Relaxed surfaces of HgSn6Ca21Te28 (R-3)

Miller indices refer to the conventional cell with roughly a = 11.9 Å, c = 44.5 Å. A slab's termination, or an adsorbate's site, needn't be the most stable one. Unless it was free, the lattice is the bulk crystal's, which may come from another functional.

A (11-26) slab (63 Ca, 3 Hg, 18 Sn and 84 Te atoms), relaxed in r2SCAN:
168
Lattice="20.2184 0 0 -7.0264 19.4118 0 0 0 28.9805" pbc="T T F"
Te 4.848 4.196 7.52
Ca 7.684 3.47 7.628
Te 15.348 4.147 7.657
Sn 12.709 5.085 7.935
Te 8.982 6.093 7.944
Te -0.833 6.139 7.971
Ca 2.082 5.4 8.057
Ca 16.403 6.95 8.328
Ca 6.009 7.033 8.384
Te 13.288 8.003 8.354
Te 3.12 8.217 8.403
Ca 0.066 8.994 8.744
Sn 10.273 8.973 8.661
Te -2.919 9.992 8.702
Te 7.08 9.988 8.768
Te 11.301 11.938 9.001
Te 1.125 11.986 9.016
Ca 14.342 10.92 9.068
Ca 4.133 11.065 9.116
Sn 8.325 12.891 9.344
Te -4.908 13.896 9.31
Te 5.165 14.194 9.326
Ca -1.909 12.877 9.375
Te -0.969 15.875 9.564
Te 9.4 15.859 9.605
Ca 2.047 14.904 9.657
Ca 12.358 14.852 9.694
Te 13.272 17.848 9.934
Te 2.923 17.898 9.935
Ca -3.957 16.827 9.992
Te 14.136 0.057 10.156
Te 4.008 0.395 10.249
Hg 6.6 16.604 10.17
Ca -0.052 18.777 10.309
Ca 10.293 18.816 10.288
Te 8.045 2.376 10.394
Sn 11.265 1.141 10.508
Te 18.296 2.351 10.598
Ca 1.035 1.336 10.666
Ca 5.008 3.371 10.659
Ca 15.317 3.419 10.654
Te 12.264 4.441 10.859
Sn 9.12 5.385 10.892
Te 2.041 4.384 10.98
Ca -0.959 5.382 11.047
Te 6.114 6.382 11.442
Te 16.291 6.416 11.396
Ca 13.285 7.4 11.487
Ca 3.084 7.429 11.553
Te 10.226 8.405 11.575
Sn 7.099 9.37 11.739
Te 0.091 8.41 11.814
Ca -2.918 9.393 11.895
Te 14.282 10.381 12.102
Ca 11.27 11.407 12.116
Te 4.116 10.396 12.154
Ca 1.086 11.401 12.19
Te 8.233 12.411 12.274
Te -1.906 12.372 12.447
Sn 5.11 13.518 12.393
Ca 15.293 13.379 12.498
Te 2.105 14.368 12.695
Te 12.278 14.357 12.739
Ca -0.935 15.384 12.744
Ca 9.249 15.389 12.763
Sn 3.041 17.361 12.926
Te 6.175 16.336 13.109
Te -3.942 16.359 13.063
Ca 13.259 17.362 13.115
Te 10.235 18.339 13.348
Te 0.067 18.346 13.357
Ca 7.208 19.344 13.361
Ca -2.938 19.368 13.421
Te 11.209 0.973 13.484
Te 1.09 0.927 13.733
Ca 18.255 1.944 13.734
Sn 8.051 2 13.758
Te 5.117 2.939 13.865
Te 15.232 2.907 13.88
Ca 12.231 3.96 14.047
Ca 2.105 3.926 14.151
Te -0.906 4.888 14.313
Te 9.161 4.923 14.309
Hg 6.166 5.891 14.49
Ca 16.275 5.891 14.49
Te 3.17 6.858 14.671
Te 13.237 6.894 14.668
Ca 10.226 7.856 14.83
Ca 0.1 7.822 14.933
Te 7.214 8.843 15.115
Te -2.901 8.875 15.101
Sn 4.28 9.781 15.222
Ca 14.295 9.837 15.247
Te 11.241 10.855 15.247
Te 1.122 10.809 15.496
Ca 8.243 11.825 15.559
Ca -1.903 11.85 15.62
Te 5.238 12.847 15.624
Te 15.288 12.854 15.633
Ca 12.264 13.831 15.866
Te 9.246 14.834 15.918
Te -0.87 14.858 15.872
Sn 2.264 13.833 16.055
Ca -3.944 15.805 16.217
Ca 6.24 15.81 16.237
Te 13.245 16.836 16.241
Te 3.2 16.825 16.286
Ca 10.23 17.815 16.483
Te 7.211 18.821 16.534
Sn 0.195 17.675 16.587
Te -2.928 18.782 16.707
Ca 11.245 0.381 16.79
Te 8.215 1.385 16.827
Ca 1.061 0.375 16.865
Te 18.267 1.401 16.879
Ca 15.249 2.389 17.085
Sn 5.232 2.412 17.242
Te 12.24 3.371 17.166
Te 2.105 3.377 17.405
Ca 9.247 4.353 17.428
Ca -0.953 4.382 17.493
Te 6.217 5.399 17.538
Te 16.258 5.366 17.584
Ca 13.29 6.4 17.933
Te 10.29 7.398 18
Sn 3.211 6.396 18.088
Te 0.067 7.341 18.121
Ca -2.986 8.363 18.327
Ca 7.323 8.411 18.321
Ca 11.296 10.446 18.314
Te 14.253 9.431 18.382
Sn 1.066 10.641 18.473
Te 4.286 9.406 18.586
Te 8.323 11.387 18.732
Ca 5.357 12.417 18.671
Ca 15.23 12.377 18.693
Te -1.805 11.725 18.825
Hg -1.296 14.589 18.811
Te 2.381 13.296 19.046
Te 12.251 13.346 19.046
Ca 9.262 14.367 18.988
Ca 3.257 16.289 19.324
Ca 13.165 16.342 19.286
Te -4.095 15.335 19.375
Te 6.274 15.319 19.416
Sn -3.02 18.303 19.636
Ca 7.214 18.317 19.606
Te 0.139 17 19.654
Te 10.213 17.298 19.671
Ca 8.198 0.716 19.865
Ca 18.207 0.862 19.912
Te 4.179 19.208 19.965
Te -5.997 19.256 19.979
Te 5.251 1.794 20.213
Ca 12.265 2.788 20.236
Te 15.25 1.79 20.279
Sn 2.058 2.808 20.32
Te 9.211 3.565 20.577
Te -0.957 3.779 20.627
Ca 6.322 4.748 20.597
Ca 16.146 4.832 20.653
Ca 10.249 6.382 20.923
Te 13.164 5.643 21.01
Te 3.349 5.688 21.036
Sn -0.378 6.697 21.045
Te 17.201 7.635 21.324
Ca 4.647 8.312 21.352
Te 7.483 7.585 21.461

A (11-23) slab (42 Ca, 2 Hg, 12 Sn and 56 Te atoms), relaxed in r2SCAN with the first 42 atoms held:
112
Lattice="16.3316 0 0 4.3493 20.181 0 0 0 25.9878" pbc="T T F"
Te 11.283 11.647 10.961
Ca 8.788 9.669 11.062
Te 6.286 7.697 11.161
Ca 3.786 5.734 11.274
Sn 15.097 1.773 11.445
Te 1.286 3.756 11.372
Ca 14.4 18.015 11.647
Te 16.907 19.991 11.56
Te 11.908 16.034 11.752
Ca 9.407 14.061 11.856
Te 6.907 12.086 11.959
Ca 4.412 10.11 12.059
Te 1.877 8.172 12.17
Te 13.189 4.197 12.342
Sn 15.713 6.183 12.256
Te 8.18 0.251 12.545
Ca 10.677 2.225 12.455
Ca 10.029 18.451 12.644
Te 7.526 16.475 12.745
Te 18.821 12.501 12.949
Ca 5.023 14.492 12.854
Hg 16.332 10.559 13.039
Te 13.842 8.617 13.128
Ca 11.309 6.626 13.224
Te 8.806 4.643 13.332
Ca 6.302 2.667 13.434
Te 3.803 0.687 13.533
Ca 5.655 18.894 13.623
Te 19.474 16.921 13.736
Sn 16.95 14.936 13.821
Te 14.455 12.946 13.908
Ca 11.92 11.008 14.019
Te 9.425 9.032 14.119
Ca 6.924 7.057 14.221
Te 4.424 5.084 14.325
Ca 1.931 3.103 14.43
Te 15.756 1.128 14.518
Sn 17.566 19.345 14.633
Te 15.046 17.362 14.705
Ca 12.546 15.384 14.804
Te 10.046 13.421 14.916
Ca 7.544 11.449 15.016
Hg 5.044 17.847 7.195
Te 17.893 18.105 7.54
Te 13.01 14.293 7.715
Ca 15.366 16.362 7.914
Te 8.132 10.446 7.963
Ca 10.445 12.538 8.109
Te 3.34 6.556 8.237
Ca 5.632 8.648 8.325
Te 14.413 2.463 8.514
Sn 16.651 4.407 8.548
Ca 11.924 0.4 8.592
Te 13.641 18.759 8.573
Te 8.667 14.853 8.789
Ca 11.252 16.694 8.797
Te 3.74 10.889 9.049
Ca 6.326 12.769 9.007
Te 15.06 6.779 9.219
Sn 17.91 8.632 9.238
Te 10.005 2.859 9.296
Ca 12.52 4.778 9.433
Te 9.375 19.131 9.528
Ca 7.517 0.921 9.6
Ca 6.862 17.212 9.737
Te 4.361 15.14 9.802
Te 10.668 7.255 10.115
Sn 18.32 13.192 10.104
Ca 13.166 9.15 10.208
Sn 18.747 17.647 10.31
Te 5.668 3.326 10.351
Ca 8.241 5.194 10.38
Te 15.667 11.135 10.373
Ca 3.262 1.282 10.554
Te 5.019 19.619 10.587
Ca 13.761 13.638 10.718
Te 16.261 15.623 10.773
Te 5.018 9.511 15.15
Te 16.401 5.496 15.298
Ca 2.568 7.483 15.365
Te 11.305 1.531 15.525
Ca 13.076 19.837 15.522
Te 16.979 9.976 15.706
Ca 8.09 15.926 15.693
Te 10.67 17.796 15.728
Sn 13.905 3.458 15.809
Ca 3.149 11.99 15.879
Sn 14.358 7.93 15.971
Te 5.663 13.865 15.967
Ca 9.463 3.931 16.265
Te 11.954 5.945 16.288
Ca 4.472 0.015 16.474
Te 6.974 1.996 16.553
Ca 3.816 16.343 16.645
Sn 14.747 12.496 16.843
Te 6.331 18.264 16.783
Te 17.597 14.35 16.862
Te 12.593 10.223 17.028
Ca 10.013 8.347 17.069
Ca 5.08 4.425 17.279
Te 7.67 6.261 17.292
Ca 16.399 0.545 17.487
Te 2.707 2.358 17.502
Sn 16.018 16.729 17.534
Te 18.257 18.656 17.563
Ca 10.7 12.469 17.75
Te 12.984 14.565 17.843
Ca 5.886 8.583 17.975
Te 8.206 10.664 18.117
Ca 17.302 4.747 18.156
Te 3.327 6.822 18.365
Te 14.784 3.013 18.53

A (01-15) slab (42 Ca, 2 Hg, 12 Sn and 56 Te atoms), relaxed in r2SCAN with the first 42 atoms held:
112
Lattice="11.919 0 0 5.9595 22.7009 0 0 0 28.3463" pbc="T T F"
Ca 6.808 18.966 11.703
Te 17.024 21.662 11.818
Ca 9.358 1.66 11.925
Te 7.638 4.384 12.051
Hg 5.96 7.056 12.185
Te 4.281 9.728 12.318
Ca 14.48 12.451 12.445
Te 12.774 15.151 12.551
Ca 11.07 17.846 12.667
Te 9.362 20.539 12.781
Ca 1.695 0.523 12.903
Te 11.919 3.23 13.015
Sn 10.2 5.941 13.147
Te 8.477 8.627 13.266
Ca 6.812 11.347 13.403
Te 5.108 14.035 13.516
Ca 15.325 16.728 13.63
Te 13.625 19.421 13.743
Ca 11.919 22.109 13.849
Te 4.25 2.102 13.977
Sn 2.564 4.833 14.102
Te 12.759 7.535 14.245
Ca 11.053 10.226 14.36
Te 9.366 12.921 14.471
Ca 7.665 15.614 14.589
Te 5.96 18.302 14.7
Ca 16.176 20.996 14.815
Te 8.51 0.999 14.927
Sn 6.804 3.713 15.059
Te 5.121 6.423 15.163
Ca 3.405 9.113 15.326
Te 13.618 11.799 15.436
Ca 11.919 14.495 15.552
Te 10.22 17.191 15.668
Ca 8.514 19.877 15.778
Te 6.798 22.567 15.941
Sn 11.075 2.576 16.045
Te 9.369 5.29 16.177
Ca 7.662 7.994 16.289
Te 5.96 10.688 16.404
Ca 4.254 13.376 16.515
Te 14.472 16.069 16.633
Te 6.702 15.7 7.443
Te 15.388 20.891 7.644
Ca 5.27 18.286 7.825
Te 6.104 3.442 7.881
Ca 7.893 0.855 8.044
Te 2.679 8.526 8.182
Ca 4.533 6.066 8.414
Te 11.107 14.325 8.462
Sn 12.675 11.884 8.567
Ca 9.209 16.908 8.659
Te 7.748 19.766 8.714
Te 10.323 2.368 8.918
Ca 5.951 22.319 8.91
Ca 8.535 4.946 9.148
Sn 4.848 10.218 9.389
Te 15.194 13.083 9.44
Te 6.846 7.664 9.481
Te 11.847 18.521 9.639
Ca 13.499 15.818 9.653
Te 2.553 1.183 9.873
Ca 10.165 21.167 9.898
Ca 12.743 3.808 10.128
Te 11.071 6.468 10.168
Ca 5.987 14.724 10.237
Sn 9.208 9.476 10.451
Te 7.654 11.986 10.47
Ca 14.44 20.065 10.546
Te 16.113 17.399 10.628
Te 6.803 0.064 10.846
Ca 5.103 2.732 10.824
Sn 13.563 8.048 10.92
Te 3.351 5.37 11.174
Te 11.945 10.913 11.352
Ca 10.177 13.605 11.389
Te 8.474 16.285 11.653
Ca 12.785 18.746 16.745
Te 11.019 21.433 16.907
Sn 3.304 1.494 17.043
Te 1.717 4.177 17.269
Ca 11.93 6.897 17.335
Te 10.229 9.568 17.42
Ca 8.559 12.246 17.573
Te 6.905 14.952 17.665
Sn 7.563 0.663 17.819
Ca 5.206 17.602 17.778
Ca 4.253 5.876 18.047
Te 5.889 3.104 18.126
Te 15.552 20.358 18.092
Ca 12.834 11.153 18.298
Te 2.553 8.458 18.381
Te 11.126 13.79 18.636
Ca 9.593 16.489 18.552
Hg 17.653 22.167 18.76
Te 7.886 19.066 18.858
Te 9.935 2.007 19.069
Ca 8.473 4.753 19.067
Te 6.659 7.275 19.338
Ca 5.12 10.023 19.289
Ca 13.69 15.35 19.508
Te 3.323 12.606 19.574
Sn 9.931 20.881 19.662
Te 12.109 18.083 19.787
Te 1.978 0.578 19.981
Ca 12.367 3.499 19.954
Ca 9.132 8.765 20.178
Te 10.929 6.199 20.365
Ca 5.851 13.987 20.368
Te 7.599 11.47 20.572
Te 16.223 16.744 20.733
Sn 14.652 19.173 20.727
